Relaxed structures from a DFT study of an O vacancy near the interface of amorphous Al2O3 on amorphous In3GaZn2O8

They can include metastable forms and reference structures, such as a clean host or a free molecule. Learned potentials proposed many of the starting structures, and made any amorphous part.

A reaction's end (Al52Ga10HIn30O157Zn20, charge +1), relaxed in r2SCAN:
270
Lattice="11 0 0 0 11 0 0 0 26.1985" pbc="T T T"
O 0.327 10.054 0.225
O 7.49 9.449 0.256
In 8.328 3.478 0.402
In 2.6 3.773 0.655
Zn 3.564 0.348 0.778
Zn 6.978 0.223 0.874
O 9.345 5.139 0.981
In 3.834 7.606 1.043
In 9.369 9.094 1.08
O 5.972 3.007 1.199
Ga 5.754 4.899 1.185
O 1.43 7.713 1.151
O 3.947 5.214 1.417
In 0.189 6.045 1.42
O 9.214 2.216 1.742
Zn 0.082 2.463 1.652
O 3.256 9.741 1.806
O 3.269 2.047 1.902
Zn 1.34 9.589 1.988
O 1.082 4.023 2.275
O 9.475 7.491 2.403
O 5.871 0.05 2.46
O 0.859 0.814 2.562
O 6.604 5.743 2.601
O 8.837 10.524 2.552
Zn 8.535 5.729 2.664
In 5.253 2.001 2.898
O 4.013 7.257 3.193
Zn 4.068 5.218 3.445
Ga 10.324 0.115 3.467
Ga 2.317 1.555 3.474
Zn 8.854 2.73 3.56
O 0.586 6.538 3.626
O 0.221 9.452 3.637
In 4.318 9.497 3.594
O 7.149 1.957 3.951
O 9.447 4.51 4.006
Ga 10.189 7.742 4.131
O 3.663 0.493 4.242
O 4.747 3.575 4.168
In 7.29 10.694 4.19
In 0.652 4.462 4.328
Zn 2.337 7.165 4.252
O 6.168 8.928 4.259
O 10.025 1.49 4.606
In 6.403 6.889 4.561
O 1.766 2.599 4.888
O 2.643 5.325 4.856
O 8.538 7.135 5.007
O 2.948 8.775 5.201
Zn 1.157 9.498 5.386
In 6.319 2.907 5.63
O 8.845 10.159 5.605
O 6.849 5.02 5.658
O 10.844 8.102 5.911
O 6.354 0.505 6.009
Zn 4.325 0.529 6.072
In 8.959 5.011 6.059
In 3.126 3.931 6.231
O 0.108 4.854 6.317
O 5.141 6.934 6.27
In 9.162 1.049 6.486
Zn 1.178 1.603 6.523
O 4.516 2.416 6.601
O 8.136 2.974 6.747
In 8.872 8.408 6.863
O 1.181 10.671 6.869
Zn 0.394 6.578 7.073
In 3.883 8.272 7.123
Zn 5.864 5.499 7.32
O 10.615 2.007 7.514
O 4.294 10.314 7.615
O 2.125 2.842 7.745
O 9.36 6.433 7.662
O 1.792 7.772 7.871
O 7.162 8.737 8.012
In 6.439 10.758 8.015
O 4.168 4.732 8.083
Ga 0.931 9.479 8.222
O 8.365 0.562 8.396
In 4.005 2.55 8.7
O 10.177 9.158 8.801
O 5.95 1.716 8.912
In 7.785 2.777 8.852
O 6.827 4.829 8.909
In 0.375 3.032 9.101
O 4.367 8.04 9.25
Zn 8.634 5.604 9.257
O 9.44 3.859 9.723
Zn 2.289 7.503 9.821
O 1.81 9.661 9.845
In 6.562 8.169 9.941
In 3.945 10.119 9.869
O 3.25 1.092 10.002
In 4.823 5.208 10.054
In 9.269 0.074 10.188
O 6.067 10.218 10.21
Ga 10.163 8.049 10.345
O 10.845 1.361 10.395
O 1.815 3.744 10.404
O 8.508 7.197 10.428
O 0.539 6.907 10.633
Zn 1.483 0.443 10.658
O 4.633 3.252 10.72
Zn 5.96 1.638 10.919
O 7.955 1.676 10.885
O 3.204 6.304 11.069
O 6.022 6.482 11.169
O 9.858 9.51 11.53
Ga 2.996 2.743 11.55
In 9.248 2.953 11.853
In 1.423 5.306 11.862
O 3.731 9.527 12.005
Zn 7.882 6.369 12.152
O 2.107 1.282 12.318
In 4.487 7.473 12.299
O 10.822 4.037 12.477
O 5.309 1.223 12.684
O 7.983 4.528 12.661
O 6.254 8.57 12.666
O 2.887 4.064 12.844
Zn 5.523 10.342 12.753
O 10.014 1.39 13.286
Ga 9.926 8.945 13.302
O 8.706 7.545 13.515
Ga 0.833 1.434 13.584
In 2.458 9.465 13.637
O 0.627 8.365 13.744
O 3.397 7.543 14.01
O 0.94 5.641 14.085
Ga 5.888 2.015 14.207
Al 10.965 4.213 14.207
O 5.661 3.866 14.268
Al 7.484 4.185 14.308
Zn 3.825 4.454 14.363
O 7.696 2.394 14.485
In 7.136 8.519 14.566
O 1.302 10.939 14.563
O 0.93 2.849 14.747
O 6.323 10.447 14.678
O 9.397 9.908 14.821
Al 0.754 7.09 14.973
In 9.162 1.065 15.197
O 9.498 4.441 15.202
O 7.287 5.67 15.381
O 3.062 9.389 15.749
Al 3.631 7.634 15.844
O 5.247 1.562 15.944
O 4.035 5.763 15.883
O 10.211 7.256 15.881
O 5.61 7.68 15.934
Al 8.963 5.987 16
Al 1.798 10.523 16.243
Al 6.146 0.058 16.296
O 3.004 3.513 16.268
O 1.921 6.9 16.257
Al 9.756 8.959 16.316
Al 5.749 5.843 16.379
Al 1.23 2.616 16.503
O 8.07 8.442 16.624
O 10.396 2.032 16.709
Al 2.366 5.182 16.669
O 7.842 0.375 16.779
O 2.079 1.122 16.879
Al 4.537 2.876 16.941
O 0.28 9.733 16.939
O 0.652 4.304 17.027
O 5.719 4.188 17.228
Al 9.788 3.628 17.289
O 5.498 9.859 17.441
Al 6.519 8.255 17.473
O 8.894 5.218 17.604
O 8.047 2.93 17.739
O 3.853 7.74 17.876
O 6.595 6.413 17.96
Al 7.255 4.476 18.105
Al 7.95 1.29 18.275
Al 4.057 9.391 18.334
O 2.583 10.273 18.291
O 2.539 5.279 18.427
O 4.19 2.074 18.456
Al 2.558 1.152 18.699
Al 0.815 9.633 18.677
O 1.417 2.557 18.801
Al 2.655 6.945 18.905
O 6.468 0.727 19.091
O 10.19 3.506 19.14
Al 1.087 4.364 19.061
O 1.304 8.013 19.156
O 6.794 8.56 19.236
O 10.119 9.098 19.253
O 9.278 0.913 19.382
Al 10.858 1.867 19.526
O 0.046 5.768 19.451
O 0.708 0.191 19.597
Al 7.198 6.816 19.67
O 7.458 4.755 19.873
Al 9.421 5.049 19.902
Al 10.638 7.45 19.896
Al 5.051 1.629 19.965
O 8.903 6.823 20.016
Al 6.385 10.159 20.044
O 4.577 9.362 20.175
Al 9.462 10.365 20.241
O 3.349 0.922 20.397
O 3.377 6.772 20.512
O 1.826 4.302 20.89
O 5.902 6.431 20.852
O 5.872 2.873 21.003
O 7.899 10.12 20.984
Al 4.748 7.753 21.206
O 5.592 0.364 21.32
O 0.399 1.916 21.278
Al 6.111 4.678 21.343
Al 0.887 0.192 21.483
Al 3.769 10.53 21.455
O 9.79 4.676 21.609
Al 2.894 5.504 21.636
O 0.099 7.466 21.619
O 2.061 9.835 21.552
O 10.319 10.419 21.769
Al 1.327 3.114 22.092
Al 6.498 1.691 22.307
O 4.336 4.635 22.256
O 6.231 8.584 22.268
Al 1.646 8.17 22.392
Al 0.038 5.797 22.518
O 3.644 8.216 22.564
Al 7.629 9.638 22.634
O 8.146 2.326 22.691
O 1.837 6.327 22.791
O 7.119 4.888 22.888
O 2.723 2.437 23.023
Al 8.794 4.165 22.985
H 5.86 8.543 23.177
O 0.581 4.08 23.322
O 3.967 10.934 23.254
O 0.983 0.409 23.415
O 6.993 0.09 23.503
Al 4.121 3.404 23.534
O 8.944 8.9 23.53
Al 10.428 9.999 23.471
O 5.551 2.351 23.69
O 9.704 5.907 23.753
Al 2.614 0.856 23.862
O 0.701 8.802 23.865
Al 4.021 7.842 24.232
Al 8.579 1.569 24.263
O 4.937 6.399 24.328
Al 5.389 10.81 24.327
Al 6.499 5.724 24.353
Al 9.147 7.373 24.5
O 9.814 0.334 24.583
O 9.335 3.365 24.595
O 5.367 9.059 24.671
Al 0.08 3.841 24.976
O 7.451 7.097 25.005
O 4.027 3.363 25.32
O 2.748 8.149 25.317
Al 0.508 0.596 25.408
O 2.326 0.614 25.538
O 7.46 1.762 25.645
Al 5.676 2.493 25.603
O 6.594 4.538 25.67
Al 0.997 8.408 25.651
O 5.17 0.701 25.834
O 10.239 7.752 25.823
O 0.419 2.323 25.875
O 1.058 4.943 25.942
Al 6.358 8.22 25.935

A reaction's end (Al52Ga10HIn30O157Zn20, charge +1), relaxed in r2SCAN:
270
Lattice="11 0 0 0 11 0 0 0 26.1985" pbc="T T T"
O 7.574 9.485 0.226
O 0.34 10.066 0.214
In 8.379 3.444 0.335
In 2.577 3.736 0.647
Zn 3.582 0.32 0.756
H 5.49 7.649 0.806
Zn 6.987 0.228 0.87
O 9.282 5.133 1.004
In 3.472 7.476 1.102
In 9.41 9.099 1.099
O 5.923 2.973 1.204
Ga 5.751 4.844 1.193
O 1.332 7.721 1.162
O 3.935 5.254 1.357
In 0.119 6.016 1.414
Zn 0.076 2.393 1.633
O 9.204 2.193 1.727
O 3.262 9.678 1.758
O 3.254 2.02 1.898
Zn 1.329 9.727 1.975
O 1.068 3.965 2.268
O 5.865 0.007 2.446
O 9.451 7.47 2.404
O 0.856 0.767 2.593
O 6.55 5.726 2.615
O 8.84 10.507 2.578
Zn 8.489 5.707 2.685
In 5.24 1.957 2.898
O 3.942 7.252 3.14
Zn 4.106 5.223 3.441
Ga 10.304 0.077 3.537
Ga 2.314 1.554 3.478
Zn 8.844 2.713 3.537
O 0.582 6.502 3.603
O 0.228 9.423 3.631
In 4.316 9.476 3.562
O 7.143 1.93 3.94
O 9.432 4.492 4.009
O 4.762 3.567 4.13
Ga 10.196 7.715 4.12
O 3.667 0.475 4.22
O 6.159 8.895 4.238
In 7.283 10.668 4.19
In 0.648 4.431 4.311
Zn 2.31 7.142 4.298
O 10.032 1.506 4.609
In 6.444 6.879 4.601
O 2.656 5.302 4.829
O 1.772 2.587 4.894
O 8.554 7.127 5.014
O 2.955 8.762 5.182
Zn 1.164 9.483 5.383
In 6.315 2.903 5.611
O 8.879 10.159 5.578
O 6.862 5.012 5.665
O 10.862 8.076 5.893
O 6.351 0.481 5.995
Zn 4.323 0.527 6.061
In 8.979 4.977 6.073
O 5.104 6.894 6.242
In 3.105 3.942 6.254
O 0.136 4.846 6.299
In 9.169 1.049 6.489
Zn 1.173 1.6 6.531
O 4.51 2.42 6.579
O 8.123 2.96 6.738
In 8.906 8.405 6.869
O 1.16 10.666 6.855
Zn 0.403 6.564 7.081
In 3.893 8.269 7.114
Zn 5.856 5.484 7.32
O 10.608 2.047 7.497
O 4.29 10.309 7.596
O 9.378 6.409 7.656
O 2.126 2.825 7.751
O 1.804 7.769 7.85
O 7.157 8.713 7.961
In 6.44 10.745 8.003
O 4.162 4.725 8.083
Ga 0.939 9.475 8.216
O 8.37 0.543 8.386
In 4.006 2.538 8.698
In 7.779 2.772 8.849
O 10.183 9.132 8.768
O 5.951 1.707 8.898
O 6.826 4.827 8.902
In 0.376 3.02 9.121
O 4.377 8.036 9.225
Zn 8.64 5.593 9.26
O 9.434 3.845 9.713
Zn 2.292 7.506 9.809
O 1.819 9.646 9.836
In 6.567 8.155 9.906
In 3.959 10.106 9.871
O 3.267 1.071 9.995
In 4.82 5.204 10.061
In 9.258 0.076 10.195
O 6.088 10.203 10.17
Ga 10.164 8.046 10.332
O 10.863 1.325 10.361
O 1.84 3.748 10.389
O 8.508 7.2 10.404
O 0.538 6.898 10.596
Zn 1.505 0.432 10.663
O 4.634 3.245 10.712
Zn 5.952 1.625 10.914
O 7.948 1.671 10.872
O 3.209 6.318 11.056
O 6.018 6.497 11.152
O 9.86 9.51 11.51
Ga 3.001 2.759 11.566
In 1.429 5.317 11.843
In 9.212 2.959 11.866
O 3.732 9.538 12.003
Zn 7.873 6.394 12.145
O 2.1 1.302 12.313
In 4.491 7.482 12.302
O 10.835 4.013 12.414
O 7.941 4.538 12.598
O 5.305 1.233 12.679
O 6.249 8.577 12.674
O 2.905 4.094 12.84
Zn 5.514 10.349 12.8
O 10 1.39 13.276
Ga 9.918 8.968 13.296
O 8.701 7.568 13.493
Ga 0.819 1.443 13.582
In 2.454 9.477 13.642
O 0.621 8.387 13.726
O 0.906 5.67 14.016
O 3.398 7.544 14.007
Al 10.944 4.234 14.141
Ga 5.884 2.06 14.191
O 5.673 3.905 14.247
Al 7.519 4.223 14.284
Zn 3.838 4.499 14.365
O 7.697 2.418 14.451
In 7.13 8.51 14.581
O 1.304 10.962 14.567
O 0.912 2.886 14.717
O 6.341 10.457 14.67
O 9.398 9.923 14.818
Al 0.742 7.098 14.945
O 9.434 4.503 15.028
In 9.132 1.076 15.199
O 7.272 5.713 15.358
O 3.051 9.4 15.727
O 5.236 1.581 15.915
O 4.038 5.779 15.901
O 10.199 7.26 15.86
Al 3.628 7.648 15.852
O 5.608 7.694 15.945
Al 8.964 5.974 15.959
O 1.909 6.897 16.223
Al 6.133 0.073 16.283
O 2.994 3.535 16.265
Al 9.753 8.965 16.312
Al 1.8 10.541 16.26
Al 5.758 5.865 16.39
Al 1.208 2.65 16.469
O 8.067 8.473 16.629
O 10.373 2.067 16.679
Al 2.365 5.201 16.685
O 7.815 0.406 16.788
O 2.042 1.16 16.876
Al 4.532 2.887 16.932
O 0.273 9.736 16.939
O 0.636 4.313 17.047
O 5.726 4.194 17.219
Al 9.767 3.584 17.399
O 5.483 9.869 17.402
O 8.882 5.173 17.544
Al 6.52 8.291 17.489
O 8.025 2.901 17.834
O 3.838 7.771 17.866
O 6.603 6.421 17.974
Al 7.248 4.474 18.123
O 2.569 10.289 18.234
Al 7.907 1.243 18.337
Al 4.062 9.428 18.336
O 4.197 2.062 18.437
O 2.537 5.311 18.44
Al 2.544 1.166 18.695
Al 0.813 9.635 18.676
O 1.414 2.574 18.838
Al 2.686 6.972 18.938
Al 1.102 4.378 19.082
O 6.455 0.65 19.173
O 10.182 3.503 19.196
O 1.311 8.018 19.171
O 6.792 8.571 19.252
O 10.125 9.099 19.266
O 9.305 0.905 19.375
O 0.038 5.761 19.482
O 0.737 0.194 19.605
Al 10.87 1.862 19.561
Al 7.195 6.841 19.692
O 7.471 4.77 19.89
Al 10.645 7.455 19.913
Al 5.056 1.606 19.951
Al 9.417 5.053 19.96
O 8.906 6.827 20.035
O 4.503 9.409 20.142
Al 6.362 10.045 20.272
Al 9.474 10.37 20.259
O 3.337 0.937 20.392
O 3.411 6.799 20.537
O 1.866 4.314 20.902
O 5.919 6.445 20.899
O 5.847 2.913 20.982
O 7.955 10.221 21.062
O 0.415 1.91 21.303
Al 4.79 7.817 21.263
O 5.556 0.427 21.388
Al 6.12 4.705 21.354
Al 0.917 0.187 21.495
Al 3.778 10.555 21.459
O 0.115 7.461 21.636
O 2.086 9.838 21.583
O 9.788 4.658 21.65
Al 2.921 5.531 21.658
O 10.378 10.385 21.763
O 6.114 8.834 21.979
Al 1.371 3.107 22.085
Al 6.465 1.751 22.27
O 4.358 4.68 22.323
Al 1.677 8.156 22.4
Al 0.066 5.776 22.531
O 3.614 8.172 22.615
Al 7.534 9.563 22.636
O 8.125 2.298 22.698
O 1.839 6.312 22.811
O 7.129 4.875 22.916
O 2.761 2.423 23.014
Al 8.786 4.094 22.998
O 0.63 4.061 23.323
O 3.963 10.907 23.282
O 0.996 0.429 23.441
Al 10.394 9.94 23.444
Al 4.126 3.41 23.547
O 8.913 8.847 23.495
O 7.048 0.07 23.58
O 5.56 2.363 23.7
O 9.786 5.89 23.793
Al 2.634 0.857 23.875
O 0.722 8.801 23.879
Al 8.436 1.358 24.21
Al 4.11 7.899 24.249
Al 5.4 10.796 24.319
Al 6.517 5.706 24.383
O 4.99 6.452 24.529
Al 9.196 7.352 24.479
O 9.796 0.273 24.56
O 9.345 3.374 24.592
O 5.373 9.095 24.776
Al 0.076 3.843 24.953
O 7.52 7.058 25.005
Al 0.502 0.598 25.338
O 4.019 3.357 25.33
O 2.797 8.098 25.382
O 2.326 0.619 25.551
Al 5.668 2.48 25.61
Al 0.987 8.419 25.644
O 7.452 1.738 25.656
O 6.603 4.51 25.694
O 5.169 0.7 25.827
O 10.243 7.763 25.825
Al 6.505 8.261 25.828
O 0.42 2.317 25.862
O 1.039 4.94 25.96

A reaction's end (Al52Ga10HIn30O157Zn20, charge +1), relaxed in r2SCAN:
270
Lattice="11 0 0 0 11 0 0 0 26.1985" pbc="T T T"
O 0.468 10.111 0.136
In 8.38 3.568 0.159
Al 5.869 10.182 0.231
O 7.591 9.949 0.274
In 2.568 3.551 0.595
Zn 3.326 0.112 0.863
Zn 8.208 0.634 1.05
O 5.861 2.817 1.027
O 9.255 5.161 0.998
Ga 5.665 4.704 1.127
O 1.033 7.609 1.133
In 3.121 7.266 1.187
In 9.077 8.813 1.184
O 3.846 5.121 1.327
In 0.135 5.764 1.51
Zn 0.069 2.203 1.648
O 9.127 2.204 1.612
O 2.966 9.444 1.826
O 5.244 10.739 1.766
O 3.121 1.881 1.895
Zn 1.057 9.64 1.991
O 0.974 3.821 2.279
O 6.436 5.615 2.561
O 9.247 7.347 2.56
O 8.849 10.447 2.607
O 0.761 0.65 2.718
In 5.18 1.722 2.688
Zn 8.37 5.556 2.693
O 3.886 7.113 3.119
Zn 4.173 5.066 3.427
Ga 2.287 1.42 3.543
Zn 8.723 2.593 3.52
In 4.179 9.318 3.537
O 0.533 6.359 3.632
O 7.049 1.566 3.715
O 0.143 9.264 3.706
Ga 10.246 10.909 3.776
O 4.854 3.354 3.936
O 9.333 4.36 3.997
O 6.149 8.85 3.98
O 3.748 0.377 4.175
Ga 10.156 7.565 4.2
In 0.597 4.255 4.338
Zn 2.292 6.968 4.376
In 7.311 10.499 4.371
O 9.912 1.484 4.613
In 6.434 6.828 4.577
O 2.676 5.122 4.77
O 1.751 2.45 4.955
O 8.51 7.065 5.14
O 2.934 8.621 5.21
Zn 1.154 9.34 5.433
In 6.275 2.787 5.47
O 6.795 4.907 5.604
O 9.015 10.109 5.582
O 10.87 7.937 5.951
O 6.4 0.446 6.053
Zn 4.336 0.475 6.062
In 8.924 4.898 6.09
In 3.026 3.904 6.34
O 0.11 4.76 6.295
O 5.161 6.903 6.253
O 4.486 2.385 6.546
In 9.163 1.032 6.553
Zn 1.196 1.495 6.63
O 8.051 2.895 6.71
O 1.133 10.571 6.876
In 8.948 8.312 6.964
Zn 0.4 6.446 7.156
In 3.894 8.207 7.162
Zn 5.846 5.407 7.282
O 10.606 2.053 7.511
O 4.307 10.266 7.606
O 9.389 6.297 7.709
O 2.117 2.756 7.831
O 1.805 7.686 7.91
O 7.182 8.707 7.986
O 4.144 4.698 8.085
In 6.448 10.722 8.081
Ga 0.937 9.395 8.259
O 8.38 0.534 8.454
In 4.031 2.496 8.701
O 10.184 9.049 8.794
O 5.952 1.678 8.938
In 7.762 2.765 8.855
O 6.804 4.803 8.908
In 0.348 3.001 9.165
Zn 8.611 5.564 9.318
O 4.4 7.99 9.264
O 9.409 3.817 9.78
Zn 2.272 7.471 9.867
In 6.571 8.117 9.917
O 1.823 9.61 9.871
In 3.962 10.075 9.883
O 3.277 1.042 10.007
In 4.803 5.221 10.055
O 6.094 10.165 10.228
In 9.218 0.098 10.304
O 10.863 1.302 10.392
O 1.782 3.76 10.445
Ga 10.154 8.028 10.388
O 8.503 7.174 10.455
Zn 1.512 0.417 10.664
O 4.611 3.254 10.716
O 0.528 6.891 10.69
O 7.923 1.702 10.947
Zn 5.934 1.674 10.952
O 3.204 6.302 11.107
O 6.02 6.469 11.2
Ga 2.983 2.774 11.567
O 9.856 9.499 11.559
In 9.192 3.008 11.927
In 1.409 5.317 11.912
O 3.761 9.532 12.013
Zn 7.859 6.431 12.21
O 2.108 1.306 12.316
In 4.503 7.473 12.327
O 10.789 4.071 12.547
O 5.304 1.231 12.708
O 7.969 4.591 12.731
O 6.27 8.568 12.719
Zn 5.55 10.348 12.755
O 2.884 4.079 12.872
O 10.016 1.412 13.29
Ga 9.948 8.967 13.34
Ga 0.839 1.483 13.586
O 8.73 7.569 13.572
In 2.474 9.502 13.632
O 0.651 8.394 13.759
O 3.404 7.584 14.027
O 0.963 5.67 14.132
Ga 5.908 2.026 14.215
O 5.64 3.881 14.306
Al 10.971 4.258 14.273
Al 7.431 4.23 14.355
Zn 3.806 4.483 14.397
O 7.715 2.449 14.497
O 1.306 10.975 14.547
In 7.171 8.587 14.597
O 6.369 10.521 14.691
O 0.928 2.877 14.779
O 9.419 9.947 14.851
Al 0.782 7.134 14.999
In 9.197 1.118 15.215
O 9.547 4.492 15.335
O 7.301 5.702 15.437
O 3.099 9.459 15.744
O 4.056 5.829 15.896
O 10.249 7.31 15.918
Al 3.652 7.701 15.853
O 5.636 7.742 15.947
O 5.276 1.618 15.959
Al 8.972 6.074 16.057
Al 1.822 10.583 16.217
Al 6.184 0.127 16.314
O 3.025 3.588 16.271
O 1.953 6.979 16.277
Al 5.755 5.917 16.416
Al 9.793 9.009 16.352
Al 1.251 2.683 16.542
O 8.104 8.463 16.647
Al 2.399 5.267 16.697
O 7.885 0.443 16.787
O 10.409 2.103 16.75
O 2.107 1.176 16.856
Al 4.569 2.954 16.922
O 0.329 9.789 16.938
O 0.699 4.394 17.047
Al 9.8 3.727 17.271
O 5.73 4.266 17.257
O 5.529 9.928 17.445
Al 6.535 8.316 17.484
O 8.914 5.323 17.68
O 8.057 3.037 17.753
O 3.901 7.811 17.889
O 6.59 6.487 18.004
Al 7.257 4.579 18.142
Al 7.984 1.389 18.264
Al 4.098 9.458 18.347
O 2.632 10.348 18.305
O 4.203 2.158 18.426
O 2.595 5.373 18.456
Al 2.589 1.227 18.66
Al 0.875 9.693 18.672
O 1.442 2.628 18.753
O 6.483 0.829 19.041
Al 2.743 7.03 18.968
O 10.222 3.591 19.133
Al 1.126 4.446 19.051
O 1.367 8.08 19.175
O 6.805 8.652 19.226
O 10.169 9.159 19.217
O 9.3 1 19.376
Al 10.886 1.944 19.5
O 0.092 5.849 19.462
O 0.723 0.255 19.576
Al 7.227 6.939 19.715
Al 5.078 1.752 19.923
O 7.441 4.903 19.909
Al 9.455 5.15 19.869
Al 10.69 7.531 19.9
O 8.944 6.925 20.024
Al 6.407 10.267 20.011
O 4.611 9.466 20.2
Al 9.52 10.439 20.195
O 3.358 1.038 20.361
O 3.477 6.912 20.585
O 5.885 3.032 20.929
O 1.916 4.367 20.854
O 7.942 10.148 20.898
O 6.028 6.663 21.043
O 0.459 1.982 21.245
O 5.66 0.53 21.272
Al 3.738 10.627 21.344
Al 6.151 4.829 21.363
Al 4.813 7.936 21.442
Al 0.932 0.254 21.472
O 2.084 9.856 21.498
O 9.817 4.744 21.582
Al 2.947 5.591 21.631
O 0.137 7.542 21.624
O 10.361 10.494 21.739
Al 1.428 3.159 22.037
Al 6.534 1.858 22.194
O 4.403 4.762 22.264
Al 1.707 8.194 22.409
Al 0.077 5.833 22.483
O 5.992 9.042 22.517
Al 7.634 9.643 22.518
O 8.205 2.383 22.602
O 1.84 6.342 22.771
O 3.6 8.205 22.775
O 2.838 2.493 22.945
Al 8.83 4.177 22.941
O 7.154 4.931 22.919
O 3.982 10.923 23.1
O 0.67 4.096 23.278
O 7.185 0.138 23.426
O 1.118 0.489 23.385
O 8.959 8.888 23.351
Al 10.417 9.961 23.399
Al 4.189 3.493 23.507
O 5.647 2.493 23.598
O 9.784 5.962 23.737
Al 2.772 0.932 23.826
Al 5.491 10.413 23.848
O 0.727 8.832 23.864
Al 8.496 1.375 24.079
Al 6.458 5.737 24.371
Al 9.166 7.434 24.352
Al 4.08 7.839 24.433
O 9.872 0.318 24.481
O 9.43 3.441 24.515
O 4.873 6.327 24.522
O 7.454 7.175 24.79
Al 0.155 3.797 24.907
H 6.855 7.935 24.943
O 5.298 9.053 25.118
Al 0.61 0.578 25.255
O 4.047 3.242 25.271
O 5.301 0.499 25.377
O 2.451 0.676 25.497
O 7.548 1.817 25.521
Al 5.692 2.261 25.452
O 2.683 7.994 25.467
O 6.662 4.653 25.729
O 10.053 7.951 25.748
Al 0.864 8.441 25.653
O 0.451 2.27 25.857
O 1.08 4.859 25.968
